Relaxed structures: amorphous SiO2/HfO2 with an oxide layer of 50% Ga and 50% Ra

Each slab has the added oxide between SiO2 below and HfO2 above. Learned potentials melted, quenched and relaxed it. DFT then relaxed only its middle, for up to 12 steps.

A slab (Ga4Hf24O106Ra4Si24), relaxed in r2SCAN:
162
Lattice="10.5 0 0 0 10.5 0 0 0 29" pbc="T T F"
O 4.412 6.795 5.046
O 7.144 5.593 5.147
O 6.762 8.245 5.185
O 9.366 8.758 5.194
O 7.743 0.365 5.379
O 1.712 7.989 5.376
O 9.973 4.476 5.628
O 1.966 5.513 5.582
Si 6.051 6.814 5.561
Si 2.872 6.86 5.766
Si 7.913 9.271 5.774
O 7.751 3.126 5.924
Si 8.308 4.665 5.95
Si 0.274 8.526 6.013
O 5.55 1.588 6.055
Si 7.18 1.645 6.255
Si 0.908 4.649 6.487
O 0.64 10.018 6.505
O 3.124 0.401 6.606
O 1.903 3.441 7.01
Si 4.538 0.977 7.173
O 5.881 6.712 7.172
O 10.245 7.582 7.213
O 8.402 5.485 7.348
O 3.268 7.054 7.344
O 7.734 9.245 7.423
Si 1.796 0.036 7.476
O 4.245 4.676 7.548
O 7.498 1.3 7.832
O 0.429 5.288 7.92
Si 4.544 6.226 7.93
Si 3.195 3.532 8.022
Si 9.655 6.299 7.998
O 5.365 10.351 8.023
O 4.045 2.17 8.131
O 1.057 1.199 8.37
Si 6.973 10.341 8.381
O 2.264 9.379 8.521
O 2.373 3.392 9.471
O 4.725 6.341 9.504
O 9.26 6.715 9.511
Si 1.658 1.949 9.731
O 7.291 10.151 9.914
Si 2.106 9.771 10.073
O 2.697 0.796 10.268
O 0.488 9.813 10.364
O 7.055 6.006 10.754
O 0.467 1.914 10.864
Si 5.438 6.144 10.949
Si 8.482 6.764 10.941
O 2.728 8.98 11.332
Si 7.793 9.839 11.412
Si 0.122 0.432 11.484
O 8.252 8.298 11.459
O 4.814 4.824 11.671
O 9.048 0.338 11.816
O 5.133 7.464 11.799
O 9.373 6.075 12.091
O 6.706 10.326 12.461
O 1.046 0.027 12.78
Si 2.482 9.723 12.8
O 3.655 0.253 13.193
O 2.773 3.631 13.153
Si 4.242 4.41 13.173
Ga 4.175 7.395 13.306
O 10.211 3.907 13.361
Si 9.588 5.421 13.585
Ga 5.359 10.223 13.639
Ra 7.726 2.501 13.728
O 2.612 8.437 13.811
O 3.789 5.785 13.943
O 5.305 3.542 13.97
Ga 1.37 4.364 14.019
O 0.441 6.123 14.324
O 5.131 8.543 14.386
O 8.277 5.418 14.474
O 5.809 0.841 14.988
Ra 3.479 2.177 15.62
Ga 3.555 8.898 15.575
Ra 8.308 7.933 15.676
O 8.26 0.581 15.786
O 1.589 4.349 15.873
O 2.213 10.187 15.968
O 9.989 2.49 16.405
Hf 1.314 6.338 16.394
O 0.497 8.198 16.367
O 3.172 7.316 16.53
O 4.83 9.472 16.772
Hf 6.344 0.314 16.864
Si 9.254 1.135 16.934
Si 1.155 9.543 16.993
O 6.46 6.945 17.129
O 10.054 5.707 17.329
O 10.354 10.478 17.396
Ra 7.081 4.522 17.547
O 5.52 1.923 17.725
Hf 0.457 3.635 17.734
O 7.491 9.465 17.771
O 2.237 2.722 17.91
Hf 4.813 7.429 17.922
O 8.221 1.643 18.111
O 4.514 5.43 18.304
O 1.641 5.619 18.41
O 1.81 9.205 18.463
O 0.141 2.092 19.121
O 5.21 9.113 19.165
O 9.404 4.205 19.3
O 9.236 7.793 19.262
Hf 10.272 6.038 19.484
Hf 5.376 2.061 19.734
Hf 7.31 9.095 19.697
O 3.766 0.777 19.768
Hf 2.149 2.11 19.774
Hf 3.221 5.308 19.77
O 3.607 7.309 19.835
Hf 0.073 9.251 19.802
Hf 8.805 2.104 20.013
O 3.909 3.399 20.022
O 9.052 0.002 20.106
O 6.958 3.298 20.122
Hf 3.5 9.287 20.122
O 1.489 4.021 20.35
O 1.453 0.188 20.428
O 6.583 0.495 20.362
O 1.028 7.435 20.38
O 6.726 7.386 20.398
O 10.379 2.101 21.94
O 10.378 5.6 21.94
O 10.378 9.1 21.94
O 5.125 2.102 21.964
O 5.124 5.602 21.962
O 5.124 9.101 21.963
O 2.407 2.094 22.149
O 7.652 2.104 22.147
O 2.406 5.596 22.146
O 7.651 5.601 22.148
O 2.407 9.097 22.149
O 7.649 9.102 22.15
Hf 1.293 0.346 22.428
Hf 6.537 0.352 22.445
Hf 1.292 3.845 22.425
Hf 6.537 3.851 22.446
Hf 1.292 7.347 22.425
Hf 6.537 7.35 22.445
Hf 3.872 2.095 23.547
Hf 9.129 2.101 23.527
Hf 3.871 5.596 23.544
Hf 9.129 5.599 23.527
Hf 3.873 9.095 23.547
Hf 9.128 9.1 23.527
O 5.168 0.349 23.919
O 10.42 0.35 23.895
O 5.168 3.849 23.921
O 10.423 3.847 23.895
O 5.168 7.347 23.92
O 10.422 7.351 23.894
O 2.724 0.345 23.968
O 7.981 0.353 23.962
O 2.725 3.846 23.962
O 7.983 3.852 23.963
O 2.724 7.345 23.963
O 7.982 7.35 23.962

A slab (Ga4Hf24O106Ra4Si24), relaxed in r2SCAN:
162
Lattice="10.5 0 0 0 10.5 0 0 0 29" pbc="T T F"
O 4.008 6.889 5.119
O 1.86 5.415 5.245
O 0.987 2.714 5.257
O 1.375 8.033 5.303
O 0.278 0.039 5.45
O 5.607 4.732 5.489
O 6.736 7.254 5.504
Si 2.464 6.873 5.716
O 9.162 8.438 5.657
O 5.872 1.86 5.84
Si 5.41 6.345 5.813
Si 0.933 4.253 5.879
O 9.908 4.815 5.984
Si 0.179 8.973 5.956
Si 1.073 1.298 6.109
O 6.916 9.828 6.103
O 2.594 0.757 6.33
Si 6.163 3.413 6.307
O 7.766 3.491 6.325
Si 7.649 8.38 6.295
Si 6.219 0.589 6.837
Si 8.824 4.387 7.125
O 2.664 7.051 7.336
O 1.383 4.031 7.408
O 5.21 6.527 7.412
O 4.829 0.07 7.533
O 0.527 1.597 7.639
O 0.377 8.959 7.555
Si 3.307 0.58 7.785
O 5.564 3.476 7.807
O 8.032 5.595 7.805
O 7.292 1.156 7.949
O 7.77 8.082 7.905
Si 3.836 6.4 8.263
O 3.392 2.081 8.408
Si 0.557 3.048 8.387
O 9.531 3.603 8.365
O 3.46 4.846 8.386
Si 4.21 3.451 8.671
O 2.446 10.055 8.747
Si 8.035 6.787 8.853
Si 0.702 9.792 8.891
O 9.722 0.15 9.164
Si 8.194 0.79 9.285
O 9.488 6.742 9.599
O 4.142 7.182 9.633
O 1.098 2.883 9.902
O 6.779 6.545 9.872
O 8.232 2.222 10.041
O 0.641 8.777 10.135
O 4.63 3.482 10.237
O 7.268 10.384 10.274
Si 5.448 7.127 10.586
Si 10.01 7.804 10.74
O 8.579 8.417 11.12
O 5.802 8.536 11.267
Si 0.879 3.386 11.441
Si 7.251 9.272 11.445
O 1.201 4.968 11.472
Si 8.334 2.708 11.556
Ga 5.299 4.314 11.638
O 9.818 3.261 11.825
O 4.995 6.188 11.848
O 7.191 3.844 11.983
O 0.207 7.256 12.087
O 2.807 8.825 12.477
O 8.006 1.557 12.605
O 1.799 2.684 12.576
Si 0.836 5.916 12.746
O 0.019 10.396 12.736
O 7.394 9.518 13.028
Ga 8.858 0.098 13.305
O 4.962 3.871 13.345
Hf 3.733 7.424 13.411
O 2.27 6.163 13.49
Ga 6.704 3.316 13.822
O 10.228 5.37 13.756
Hf 1.501 9.605 13.76
Si 1.936 2.404 14.204
O 2.272 0.818 14.407
O 6.25 1.658 14.737
O 8.388 2.916 14.809
O 0.578 2.771 14.977
O 3.126 3.173 14.994
Ga 9.873 4.085 14.957
O 4.911 6.759 14.965
O 0.11 8.8 15.015
O 2.996 8.516 15.063
O 8.623 0.263 15.216
O 6.625 4.705 15.154
Hf 4.52 4.611 15.338
Si 7.689 1.568 15.466
Ra 7.569 7.322 15.813
O 9.16 4.934 16.413
Ra 4.17 1.102 16.56
Hf 10.043 9.788 16.6
O 3.405 5.616 16.677
Hf 3.836 7.601 16.714
O 7.515 1.906 17.026
O 5.186 3.657 17.01
Hf 7.444 4.01 17.041
O 0.901 0.549 17.185
O 5.619 8.326 17.35
O 6.561 5.581 17.943
O 0.516 8.522 17.918
O 8.629 9.467 17.967
O 3.373 9.219 18.069
Ra 0.671 5.237 18.433
Hf 4.619 5.016 18.641
O 3.774 6.874 18.741
Hf 1.672 10.078 18.7
O 3.039 3.918 18.893
O 8.334 3.898 18.88
O 2.87 1.113 19.097
O 8.57 6.828 19.17
Hf 5.03 8.543 19.309
Ra 8.031 1.251 19.538
Hf 9.656 8.407 19.563
Hf 7.455 5.393 19.874
O 5.733 3.928 20.014
O 5.697 10.252 20.04
O 5.932 6.907 20.145
O 0.231 10.27 20.08
Hf 2.664 2.595 20.235
O 0.819 3.247 20.172
O 0.496 7.149 20.178
O 9.439 1.724 21.744
O 9.442 5.226 21.741
O 9.438 8.735 21.741
O 4.188 1.721 21.755
O 4.188 5.22 21.756
O 4.184 8.728 21.756
O 1.47 1.725 21.947
O 6.716 1.722 21.949
O 1.471 5.223 21.943
O 6.716 5.225 21.942
O 1.468 8.727 21.948
O 6.714 8.725 21.943
Hf 0.356 3.473 22.226
Hf 5.603 3.473 22.236
Hf 0.357 6.974 22.225
Hf 5.602 6.974 22.236
Hf 0.354 10.477 22.229
Hf 5.6 10.474 22.239
Hf 2.94 1.722 23.341
Hf 8.194 1.723 23.332
Hf 2.939 5.22 23.339
Hf 8.193 5.225 23.326
Hf 2.938 8.724 23.342
Hf 8.191 8.726 23.328
O 4.236 3.47 23.712
O 9.487 3.476 23.697
O 4.237 6.973 23.712
O 9.489 6.978 23.694
O 4.236 10.473 23.717
O 9.488 10.477 23.704
O 1.792 3.474 23.763
O 7.047 3.478 23.757
O 1.795 6.972 23.757
O 7.048 6.976 23.756
O 1.792 10.475 23.763
O 7.046 10.472 23.761

A slab (Ga4Hf24O106Ra4Si24), relaxed in r2SCAN:
162
Lattice="10.5 0 0 0 10.5 0 0 0 29" pbc="T T F"
O 7.545 0.778 5.078
O 10.329 0.141 5.194
O 1.851 8.677 5.306
O 4.796 1.503 5.422
O 2.401 5.958 5.524
O 2.276 0.732 5.572
O 6.737 3.185 5.59
Si 8.825 0.057 5.807
Si 6.364 1.635 5.835
O 4.416 7.71 5.808
O 8.548 8.969 5.802
Si 1.202 10.078 5.9
O 6.147 5.694 6.002
Si 2.773 7.508 5.96
O 2.776 3.269 6.082
Si 3.366 1.736 6.189
O 0.393 4.509 6.538
Si 2.027 4.667 6.492
Si 6.69 4.343 6.703
O 9.346 6.672 6.743
Si 5.548 6.995 6.764
Si 8.456 7.984 7.068
O 8.212 4.478 7.246
O 8.913 0.657 7.339
O 6.854 7.806 7.276
O 6.475 1.238 7.418
Si 9.656 5.201 7.354
O 0.888 9.844 7.49
O 2.497 7.604 7.559
O 3.584 1.217 7.705
O 5.593 3.934 7.845
O 2.55 5.073 7.98
O 4.798 6.534 8.124
Si 7.773 1.135 8.401
O 9.142 8.653 8.372
Si 3.217 6.475 8.47
Si 0.05 9.358 8.792
O 10.115 5.268 8.901
Si 3.165 1.989 9.146
O 1.694 2.882 9.111
O 7.412 2.559 9.163
Si 5.983 3.444 9.376
O 7.422 10.473 9.435
O 4.524 2.746 9.713
Si 0.44 3.902 9.671
O 0.975 8.37 9.723
O 3.021 6.762 10.011
O 10.12 10.426 9.986
O 2.941 0.776 10.179
O 9.727 2.9 10.165
O 6.421 4.519 10.514
Si 2.107 7.868 10.782
Si 6.923 0.137 10.959
O 0.981 4.623 10.958
O 5.364 10.393 11.078
O 3.075 9.015 11.344
Si 3.735 0.012 11.406
O 7.378 1.624 11.485
Si 8.82 2.458 11.456
Si 9.674 10.248 11.541
O 8.097 9.665 11.68
O 1.511 6.972 12
O 9.762 1.28 12.161
Ga 7.136 4.86 12.185
Si 1.622 5.358 12.23
O 3.068 4.687 12.374
O 8.546 3.663 12.48
O 0.071 9.352 12.518
O 3.487 0.751 12.765
O 5.909 8.262 12.751
O 8.291 6.33 12.945
Ga 7.617 8.044 13.265
O 5.977 4.504 13.548
O 0.695 4.988 13.517
Ga 4.229 4.961 13.728
Ra 1.611 1.9 13.776
Ga 9.799 5.991 14.111
O 4.043 6.788 14.058
Si 5.122 7.981 14.139
Si 10.22 9.117 14.152
O 8.598 9.136 14.283
O 0.154 7.593 14.54
O 4.473 9.254 14.894
O 0.341 10.277 15.04
Ra 7.384 2.703 15.11
O 3.246 4.201 15.123
O 6.407 7.404 15.058
O 4.941 2.004 15.736
O 9.478 5.232 15.776
Ra 2.334 7.016 16.045
O 6.901 0.259 16.214
Hf 5.056 0.048 16.352
Hf 3.496 3.003 16.627
O 2.799 1.084 16.745
Hf 6.332 7.016 16.994
O 5.007 5.504 17.202
O 5.031 8.419 17.37
Ra 9.237 10.318 17.393
O 8.838 3.079 17.622
O 1.469 3.685 17.608
Hf 10.053 4.774 17.593
O 7.985 7.928 17.702
O 1.543 8.933 17.912
O 4.627 3.207 18.278
O 0.675 6.288 18.322
O 4.681 0.135 18.514
Hf 2.392 0.178 18.492
O 0.718 1.158 18.844
O 8.488 5.465 18.845
Hf 4.655 5.206 19.171
O 3.417 6.866 19.243
O 7.039 1.626 19.35
O 6.081 6.742 19.265
Hf 4.836 8.51 19.418
Hf 1.459 2.906 19.529
Hf 8.127 3.293 19.459
Hf 1.381 7.714 19.462
Hf 8.152 7.403 19.575
Hf 5.094 1.884 19.67
O 3.03 1.588 19.842
O 9.958 8.467 19.857
O 10.126 3.757 19.973
O 6.3 4.067 20.039
O 2.969 9.263 20.045
O 3.029 4.228 20.075
O 6.669 9.059 20.059
O 1.292 2.703 21.666
O 4.793 2.703 21.663
O 8.296 2.704 21.661
O 1.285 7.954 21.658
O 4.794 7.953 21.658
O 8.305 7.954 21.658
O 8.296 10.481 21.85
O 1.291 5.229 21.854
O 4.792 5.228 21.855
O 8.293 5.23 21.85
O 1.293 10.481 21.853
O 4.794 10.478 21.854
Hf 3.04 4.113 22.148
Hf 6.543 4.114 22.145
Hf 10.041 4.112 22.146
Hf 3.041 9.367 22.142
Hf 6.546 9.365 22.14
Hf 10.044 9.362 22.143
Hf 1.292 1.447 23.248
Hf 4.794 1.45 23.245
Hf 8.296 1.448 23.244
Hf 1.29 6.701 23.242
Hf 4.793 6.7 23.242
Hf 8.295 6.7 23.241
O 3.043 2.743 23.621
O 6.545 2.742 23.616
O 10.039 2.74 23.62
O 3.039 7.993 23.61
O 6.546 7.993 23.61
O 10.044 7.992 23.621
O 3.043 0.301 23.669
O 6.545 0.301 23.668
O 10.043 0.297 23.671
O 10.04 5.548 23.67
O 3.041 5.554 23.67
O 6.543 5.552 23.669

A slab (Ga4Hf24O106Ra4Si24), relaxed in r2SCAN:
162
Lattice="10.5 0 0 0 10.5 0 0 0 29" pbc="T T F"
O 6.318 6.711 5.249
O 3.939 5.173 5.272
O 8.316 8.392 5.427
O 1.421 1.264 5.503
O 9.181 1.003 5.569
O 1.202 4.577 5.567
O 3.978 0.631 5.704
O 5.67 9.144 5.735
O 0.269 9.429 5.703
O 8.992 4.563 5.765
O 10.44 6.802 5.775
O 6.534 1.057 5.928
Si 5.37 5.598 5.94
Si 6.825 8.054 6.01
Si 0.126 0.5 6.086
O 6.305 4.277 6.097
Si 9.786 8.22 6.134
Si 2.709 4.539 6.159
Si 10.389 5.257 6.248
Si 5.329 0.082 6.378
Si 2.78 1.459 6.372
O 3.137 3.019 6.457
Si 7.97 1.132 6.65
Si 7.769 4.099 6.755
O 8.038 2.604 7.285
O 4.993 6.322 7.341
O 2.613 5.385 7.544
O 7.034 8.044 7.639
O 0.086 0.824 7.698
O 9.595 8.329 7.749
O 8.042 10.459 7.762
O 2.591 0.856 7.873
O 10.423 5.112 7.882
O 5.168 0.045 8.001
O 7.86 4.992 8.105
Si 8.206 8.943 8.328
Si 3.793 6.082 8.384
Si 1.27 0.757 8.8
Si 9.235 4.966 8.974
O 2.97 7.391 8.998
O 1.258 9.662 9.351
Si 4.789 0.15 9.549
O 4.492 5.288 9.583
O 9.354 3.575 9.807
Si 2.451 8.657 9.854
O 8.359 9.039 9.89
O 1.545 1.787 10.013
O 3.669 9.641 10.036
O 4.439 1.628 10.126
O 9.138 6.167 10.053
O 7.422 1.717 10.324
O 6.036 10.086 10.403
Si 8.75 2.469 10.828
O 9.855 1.284 10.983
Si 5.239 5.244 11.03
O 6.859 5.354 11.022
Si 6.802 0.622 11.352
Si 8.236 6.118 11.435
O 2.056 8.181 11.437
Si 0.871 1.605 11.496
Si 8.494 8.93 11.477
Si 4.535 2.23 11.65
O 4.93 3.77 11.563
O 10.039 8.805 11.843
O 4.612 6.413 11.932
O 7.746 7.59 11.925
O 1.348 0.22 12.208
O 7.847 10.232 12.212
O 8.447 2.995 12.31
Si 1.004 9.146 12.338
O 5.765 1.363 12.358
O 0.818 2.882 12.504
O 3.254 2.088 12.582
O 9.214 5.603 12.596
Ga 3.123 6.752 12.853
Ga 9.833 3.954 13.005
O 2.061 5.394 13.399
O 1.141 8.749 13.875
Hf 2.753 3.571 13.963
O 3.598 7.659 14.345
O 4.511 3.953 14.451
O 10.046 3.895 14.793
Ga 2.639 9.051 15.016
Ra 5.774 1.247 15.269
Ra 10.341 0.826 15.419
O 3.253 0.121 15.559
Ra 0.651 6.541 15.713
O 2.114 3.233 15.806
Ga 8.673 4.456 15.797
Ra 5.325 6.078 15.752
O 8.219 6.217 15.901
O 7.945 10.13 16.05
O 7.471 3.214 16.203
O 1.573 8.854 16.56
O 4.154 8.568 17.521
O 1.438 1.211 17.61
O 4.009 4.493 17.594
O 9.431 4.648 17.638
O 4.068 1.338 17.681
Hf 2.754 2.896 17.695
O 9.405 8.244 17.734
Hf 2.801 10.074 17.68
O 6.746 1.261 17.845
O 9.255 1.299 17.843
Hf 8.152 6.567 17.914
O 6.771 7.944 18.048
Hf 7.926 9.97 17.961
Hf 7.837 2.944 18.21
O 6.788 5.091 18.265
O 1.041 6.465 18.8
O 1.249 3.239 19.048
Hf 0.159 1.199 19.227
Hf 5.123 8.377 19.214
O 1.29 9.823 19.19
Hf 5.313 1.219 19.316
Hf 5.076 4.631 19.279
Hf 0.065 4.796 19.332
Hf 0.135 8.226 19.302
O 6.42 9.973 19.464
O 6.391 2.984 19.596
O 3.867 2.951 19.748
O 4.367 6.504 19.735
O 9.289 10.005 19.725
O 3.887 10.052 19.697
O 9.251 3.025 19.774
O 9.121 6.458 19.758
O 5.135 1.24 21.407
O 10.384 1.239 21.405
O 5.135 4.745 21.407
O 10.385 4.749 21.403
O 5.135 8.246 21.407
O 10.386 8.246 21.404
O 2.607 1.249 21.601
O 7.857 1.25 21.601
O 2.608 4.749 21.602
O 7.856 4.749 21.599
O 2.607 8.248 21.6
O 7.859 8.247 21.6
Hf 3.722 2.999 21.893
Hf 8.97 3 21.89
Hf 3.723 6.5 21.89
Hf 8.973 6.499 21.888
Hf 3.723 9.998 21.89
Hf 8.973 9.999 21.888
Hf 1.137 1.246 22.989
Hf 6.387 1.246 22.991
Hf 1.136 4.748 22.989
Hf 6.387 4.748 22.991
Hf 1.137 8.247 22.989
Hf 6.389 8.247 22.991
O 2.285 2.998 23.417
O 5.094 2.998 23.365
O 7.535 2.999 23.417
O 10.344 3 23.359
O 2.285 6.498 23.415
O 5.094 6.502 23.363
O 7.536 6.496 23.415
O 10.343 6.5 23.361
O 2.284 9.998 23.414
O 5.095 9.999 23.363
O 7.535 9.997 23.413
O 10.344 9.998 23.361

A slab (Ga4Hf24O106Ra4Si24), relaxed in r2SCAN:
162
Lattice="10.5 0 0 0 10.5 0 0 0 30" pbc="T T F"
O 1.486 5.811 5.467
O 2.027 2.975 5.723
O 1.448 0.438 5.761
O 0.643 8.482 5.824
O 9.312 0.175 6.142
O 3.98 1.221 6.138
O 10.128 4.132 6.22
Si 1.259 4.335 6.181
O 6.756 0.891 6.304
Si 1.515 7.2 6.376
O 5.111 9.277 6.385
Si 0.287 9.986 6.383
Si 2.407 1.551 6.457
O 3.102 7.544 6.59
Si 5.26 0.381 6.709
Si 8.188 0.898 7.116
Si 4.492 8.036 7.268
O 8.543 2.497 7.443
O 7.865 5.227 7.397
Si 9.067 4.085 7.475
O 5.612 6.841 7.464
O 1.867 4.511 7.684
O 0.76 6.857 7.782
O 0.387 9.993 8.006
O 2.063 1.444 8.087
O 5.217 0.581 8.31
Si 6.961 6.324 8.262
O 8.077 10.421 8.461
Si 0.943 5.465 8.604
O 10.018 4.666 8.726
O 7.754 7.709 8.695
O 4.125 8.691 8.725
Si 0.948 0.635 9.007
Si 7.736 9.157 9.392
Si 4.861 9.972 9.418
O 0.005 1.806 9.638
O 6.43 5.58 9.635
O 6.27 9.405 10.031
O 1.562 5.71 10.062
O 1.447 10.325 10.298
O 8.911 9.097 10.48
O 4.122 0.168 10.644
O 4.059 5.904 10.766
O 2.443 8.08 10.843
Si 5.531 5.239 10.95
Si 2.577 6.484 11.056
O 5.449 3.588 11.16
Si 10.453 2.074 11.26
Si 1.669 9.315 11.531
O 9.608 3.375 11.731
O 9.622 0.819 11.848
O 1.434 2.159 11.87
Si 9.333 9.757 11.872
Si 4.106 0.103 12.25
O 6.164 5.804 12.333
O 0.241 9.015 12.277
O 6.701 1.421 12.354
Si 5.629 2.635 12.465
O 2.074 6.399 12.58
O 2.661 10.012 12.647
O 4.186 1.734 12.726
O 8.058 9.585 12.872
O 5.337 9.834 12.921
Si 6.783 0.055 13.317
Ga 2.457 2.511 13.287
Si 9.531 3.832 13.3
O 2.996 4.21 13.492
O 8.267 4.804 13.466
O 5.986 3.556 13.728
O 0.378 4.668 13.665
Si 6.683 5.064 13.704
Si 1.879 5.329 13.754
O 9.479 2.575 14.323
O 6.891 0.257 14.865
O 2.036 1.96 14.962
O 6.39 5.802 15.071
O 1.799 6.029 15.211
Ga 0.246 1.966 15.527
Ra 8.769 8.763 15.639
O 9.219 5.995 16.04
Ga 0.368 5.344 16.158
O 4.199 7.461 16.241
O 10.231 0.464 16.347
O 3.97 4.56 16.329
O 4.727 1.959 16.47
O 1.183 8.488 16.488
Ra 7.35 2.357 16.607
O 0.555 3.51 16.563
Hf 3.091 2.822 16.704
Hf 5.279 5.892 16.834
Ra 4.78 9.992 16.977
Hf 2.486 7.145 17.211
Ga 8.298 6.046 17.604
O 7.269 7.569 17.641
O 2.209 0.95 17.749
Hf 0.747 9.944 17.789
O 7.283 10.48 17.832
O 1.085 5.756 17.86
O 6.825 4.957 17.981
O 9.606 8.897 18.448
O 9.428 2.388 18.502
O 3.94 6.11 18.461
O 2.446 3.375 18.586
Hf 0.319 3.824 18.676
O 2.552 8.56 18.707
O 9.242 5.166 18.987
Hf 7.594 9.134 19.104
O 4.433 1.165 19.323
O 5.592 8.969 19.566
O 0.588 0.311 19.745
Hf 2.333 1.488 19.751
O 5.656 3.681 19.932
Hf 7.333 5.01 20.167
Hf 4.078 5.051 20.197
Hf 9.48 1.517 20.317
Hf 3.901 8.443 20.319
O 0.671 2.811 20.373
Ra 0.185 7.29 20.367
O 5.647 6.13 20.456
O 8.19 10.403 20.689
Hf 5.29 1.98 20.75
O 3.421 2.999 20.921
O 8.057 3.077 20.855
O 2.921 6.657 20.878
O 8.152 6.685 20.862
O 3.011 10.161 20.887
O 4.281 1.414 22.503
O 9.528 1.423 22.491
O 4.285 4.916 22.5
O 9.53 4.921 22.494
O 4.285 8.409 22.506
O 9.533 8.418 22.495
O 1.754 1.409 22.686
O 7.001 1.424 22.694
O 1.755 4.908 22.688
O 7.003 4.926 22.699
O 1.759 8.408 22.693
O 7.003 8.421 22.698
Hf 2.871 3.16 22.98
Hf 8.117 3.173 22.979
Hf 2.873 6.657 22.983
Hf 8.118 6.672 22.983
Hf 2.871 10.16 22.985
Hf 8.116 10.173 22.977
Hf 0.281 1.411 24.075
Hf 5.533 1.419 24.088
Hf 0.282 4.909 24.078
Hf 5.532 4.919 24.09
Hf 0.283 8.409 24.079
Hf 5.534 8.416 24.092
O 9.485 10.172 24.449
O 1.43 3.157 24.501
O 4.238 3.168 24.457
O 6.681 3.17 24.51
O 9.489 3.169 24.451
O 1.428 6.656 24.502
O 4.235 6.66 24.465
O 6.681 6.672 24.516
O 9.487 6.667 24.456
O 1.426 10.159 24.502
O 4.235 10.166 24.464
O 6.678 10.17 24.507

A slab (Ga4Hf24O106Ra4Si24), relaxed in r2SCAN:
162
Lattice="10.5 0 0 0 10.5 0 0 0 29" pbc="T T F"
O 3.78 10.468 5.087
O 1.109 0.936 5.166
O 6.567 9.819 5.346
O 9.047 0.356 5.377
O 8.426 7.992 5.504
Si 2.573 0.771 5.847
Si 8.095 9.594 5.878
Si 10.237 1.318 6.001
O 10.096 2.97 6.011
O 6.473 6.124 6.003
Si 5.128 10.182 6.011
O 3.135 2.263 6.185
O 8.878 5.301 6.25
Si 7.968 6.648 6.36
O 5.051 3.951 6.53
O 5.435 1.147 6.693
O 4.681 8.892 6.896
Si 4.541 2.48 6.981
Si 9.962 4.317 6.973
Si 5.628 5.337 7.154
O 0.673 5.413 7.253
O 2.347 10.496 7.282
O 8.275 9.634 7.491
O 10.433 0.871 7.555
O 2.32 7.533 7.671
O 4.578 6.407 7.761
O 7.896 7.128 7.929
Si 3.906 7.888 7.91
Si 0.96 6.769 8.146
O 10.276 7.886 8.134
Si 1.273 0.52 8.386
O 9.624 3.639 8.42
O 6.603 4.826 8.352
Si 8.754 8.41 8.443
O 4.354 2.448 8.588
O 1.853 1.848 9.122
O 4.241 8.311 9.435
Si 3.129 2.684 9.639
O 1.141 9.919 9.562
O 1.115 6.311 9.689
O 2.639 4.217 9.808
Si 6.68 5.136 9.937
O 8.446 8.771 9.95
Si 9.349 3.714 10.002
O 8.852 2.235 10.414
O 8.204 4.819 10.364
O 6.324 6.701 10.38
Si 1.486 5.04 10.629
Si 5.059 7.808 10.708
O 0.184 4.087 10.8
O 5.643 4.213 10.773
O 3.831 2.272 11.047
Si 1.3 9.621 11.176
O 6.404 1.733 11.253
Si 5.266 2.841 11.55
O 5.763 9.023 11.498
Si 8.815 9.024 11.506
Si 7.979 1.624 11.616
O 2.422 8.556 11.608
O 10.403 8.973 11.646
O 8.281 0.036 11.855
O 1.648 0.512 11.918
O 4.441 6.847 11.882
O 1.908 5.527 12.089
O 8.139 7.974 12.503
Ga 2.703 7.057 12.58
Hf 6.513 6.845 12.78
O 8.326 2.275 13.045
O 5.143 3.027 13.141
Ga 5.746 9.56 13.264
Ga 2.541 0.545 13.445
O 6.958 5.204 13.385
O 4.078 10.062 13.822
O 10.145 0.079 14.082
Ga 8.504 0.761 14.095
O 5.602 7.904 14.208
O 6.777 0.091 14.313
O 2.85 2.136 14.266
O 2.719 7.225 14.449
Si 4.233 2.946 14.471
O 3.756 4.417 14.942
O 1.97 10.105 15.027
Ra 7.701 3.955 15.349
O 0.131 8.302 15.327
Si 0.354 9.898 15.336
Hf 3.707 8.791 15.445
O 5.143 2.274 15.659
O 8.247 1.393 15.8
Hf 2.767 5.733 15.947
O 0.712 5.133 15.969
O 7.928 7.043 16.077
Hf 6.384 0.704 16.412
O 5.489 9.318 16.37
O 4.302 6.998 16.472
Hf 9.879 7.161 16.677
O 0.066 0.091 16.772
O 10.111 2.895 16.831
Hf 6.202 7.408 16.949
Ra 2.372 1.673 17.01
Si 0.023 4.357 17.224
O 3.048 9.388 17.356
O 9.22 5.3 17.582
O 7.744 10.152 17.569
O 3.375 4.84 17.669
Hf 9.055 1.292 17.791
O 1.348 6.792 17.762
O 7.36 2.318 17.853
O 5.091 0.76 18.079
O 9.415 8.3 18.128
O 6.561 5.689 18.201
O 0.752 4.377 18.666
O 6.087 8.394 18.793
Hf 4.361 9.6 18.828
O 0.437 1.566 18.998
Hf 2.404 5.706 19.124
Ra 5.326 3.119 19.208
Hf 8.149 5.463 19.3
Hf 7.944 9.087 19.261
Ra 1.035 9.226 19.378
O 8.665 0.28 19.927
O 3.15 7.355 19.948
O 3.26 0.179 20.015
O 8.921 3.759 20.022
O 2.599 3.776 20.111
O 8.402 7.22 20.08
Hf 0.621 2.993 20.169
O 4.716 2.056 21.672
O 9.963 2.056 21.666
O 4.715 5.558 21.673
O 9.966 5.552 21.665
O 4.719 9.053 21.671
O 9.965 9.053 21.666
O 2.191 2.059 21.868
O 7.436 2.057 21.86
O 2.189 5.56 21.867
O 7.438 5.56 21.859
O 2.188 9.061 21.868
O 7.44 9.057 21.86
Hf 8.553 0.309 22.148
Hf 8.553 3.808 22.146
Hf 8.555 7.308 22.147
Hf 3.304 0.309 22.16
Hf 3.305 3.81 22.157
Hf 3.303 7.311 22.159
Hf 0.717 2.058 23.253
Hf 5.97 2.056 23.254
Hf 0.717 5.556 23.253
Hf 5.972 5.558 23.254
Hf 0.715 9.057 23.254
Hf 5.972 9.055 23.254
O 4.678 0.307 23.629
O 9.924 0.307 23.621
O 4.677 3.81 23.629
O 9.923 3.808 23.62
O 4.676 7.313 23.628
O 9.923 7.308 23.621
O 1.864 0.309 23.683
O 7.119 0.307 23.676
O 1.865 3.808 23.68
O 7.118 3.808 23.673
O 1.863 7.308 23.681
O 7.12 7.306 23.677
